Relaxed surfaces of HfGe (Cmcm)

Miller indices refer to the conventional cell with roughly a = 3.8 Å, b = 10.1 Å, c = 3.8 Å. A slab's termination, or an adsorbate's site, needn't be the most stable one. Unless it was free, the lattice is the bulk crystal's, which may come from another functional.

A (010) slab with H added as an adsorbate (16 Ge, 1 H and 16 Hf atoms), relaxed in r2SCAN with the first 16 atoms held:
33
Lattice="0 7.7161 0 -7.4931 -3.858 0 0 0 23.2371" pbc="T T F"
Ge -3.747 -0.965 6.208
Ge -3.747 2.894 6.208
Ge 0 2.894 6.208
Ge 0 6.752 6.208
Hf -5.62 -2.894 6.722
Hf -5.62 0.965 6.722
Hf -1.873 0.965 6.722
Hf -1.873 4.823 6.722
Hf -3.747 -0.965 8.974
Hf -3.747 2.894 8.974
Hf 0 2.894 8.974
Hf 0 6.752 8.974
Ge -5.62 -2.894 9.416
Ge -5.62 0.965 9.416
Ge -1.873 0.965 9.416
Ge -1.873 4.823 9.416
Ge -5.617 -0.905 11.316
Ge -1.874 -0.907 11.313
Ge -5.617 2.949 11.316
Ge -1.874 2.952 11.314
Hf -7.489 -2.833 11.755
Hf -7.492 1.026 11.766
Hf -3.741 1.028 11.781
Hf -3.748 4.885 11.773
Hf -5.626 -0.877 14.006
Hf -1.893 -0.907 14.003
Hf -5.626 2.978 14.007
Hf -1.892 3.004 14.004
Ge -7.488 1.05 14.543
Ge -3.768 1.049 14.54
Ge -0.113 1.049 14.533
Ge -3.707 4.907 14.544
H -5.895 -2.814 15.005

A (010) slab with H added as an adsorbate (16 Ge, 1 H and 16 Hf atoms), relaxed in r2SCAN with the first 16 atoms held:
33
Lattice="0 7.7161 0 -7.4931 -3.858 0 0 0 23.2371" pbc="T T F"
Ge -3.747 -0.965 6.208
Ge -3.747 2.894 6.208
Ge 0 2.894 6.208
Ge 0 6.752 6.208
Hf -5.62 -2.894 6.722
Hf -5.62 0.965 6.722
Hf -1.873 0.965 6.722
Hf -1.873 4.823 6.722
Hf -3.747 -0.965 8.974
Hf -3.747 2.894 8.974
Hf 0 2.894 8.974
Hf 0 6.752 8.974
Ge -5.62 -2.894 9.416
Ge -5.62 0.965 9.416
Ge -1.873 0.965 9.416
Ge -1.873 4.823 9.416
Ge -5.62 -0.953 11.312
Ge -5.619 2.905 11.312
Ge -1.873 2.906 11.325
Ge -1.873 -0.952 11.454
Hf -3.746 0.98 11.757
Hf -0.001 0.98 11.757
Hf -3.746 4.832 11.758
Hf -0.001 4.832 11.758
Hf -5.609 -0.948 14.005
Hf -5.631 2.91 14.005
Hf -1.873 2.911 14.02
Hf -1.873 -0.948 14.302
Ge -7.475 -2.857 14.528
Ge -7.474 0.961 14.53
Ge -3.765 1.001 14.528
Ge -3.765 4.819 14.53
H -1.873 -0.945 16.133

A (010) slab with H added as an adsorbate (16 Ge, 1 H and 16 Hf atoms), relaxed in r2SCAN with the first 16 atoms held:
33
Lattice="0 7.7161 0 -7.4931 -3.858 0 0 0 23.2371" pbc="T T F"
Ge -3.747 -0.965 6.208
Ge -3.747 2.894 6.208
Ge 0 2.894 6.208
Ge 0 6.752 6.208
Hf -5.62 -2.894 6.722
Hf -5.62 0.965 6.722
Hf -1.873 0.965 6.722
Hf -1.873 4.823 6.722
Hf -3.747 -0.965 8.974
Hf -3.747 2.894 8.974
Hf 0 2.894 8.974
Hf 0 6.752 8.974
Ge -5.62 -2.894 9.416
Ge -5.62 0.965 9.416
Ge -1.873 0.965 9.416
Ge -1.873 4.823 9.416
Ge -5.613 -1.026 11.332
Ge -5.612 2.839 11.294
Ge -1.858 2.83 11.297
Ge -1.866 6.702 11.331
Hf -7.472 -2.951 11.803
Hf -7.488 0.914 11.759
Hf -3.735 0.911 11.785
Hf -3.729 4.753 11.768
Hf -5.643 -1.071 14.037
Hf -5.606 2.697 13.965
Hf -1.945 2.826 13.969
Hf -1.915 6.607 14.032
Ge -3.761 0.826 14.548
Ge -0.048 0.819 14.547
Ge -3.787 4.695 14.536
Ge -0.041 4.691 14.533
H -6.588 -2.124 15.54

A (010) slab (16 Ge and 16 Hf atoms), relaxed in r2SCAN with the first 16 atoms held:
32
Lattice="0 7.7161 0 -7.4931 -3.858 0 0 0 23.2371" pbc="T T F"
Ge -3.747 -0.965 6.208
Ge -3.747 2.894 6.208
Ge 0 2.894 6.208
Ge 0 6.752 6.208
Hf -5.62 -2.894 6.722
Hf -5.62 0.965 6.722
Hf -1.873 0.965 6.722
Hf -1.873 4.823 6.722
Hf -3.747 -0.965 8.974
Hf -3.747 2.894 8.974
Hf 0 2.894 8.974
Hf 0 6.752 8.974
Ge -5.62 -2.894 9.416
Ge -5.62 0.965 9.416
Ge -1.873 0.965 9.416
Ge -1.873 4.823 9.416
Ge -5.618 -0.919 11.321
Ge -1.871 -0.918 11.322
Ge -5.618 2.938 11.321
Ge -1.871 2.938 11.322
Hf -7.488 -2.846 11.77
Hf -7.49 1.012 11.766
Hf -3.744 1.012 11.766
Hf -3.744 4.87 11.769
Hf -5.617 -0.898 14.017
Hf -1.87 -0.899 14.019
Hf -5.617 2.959 14.017
Hf -1.87 2.96 14.019
Ge -7.49 -2.828 14.528
Ge -7.49 1.03 14.526
Ge -3.744 1.03 14.525
Ge -3.744 4.888 14.528
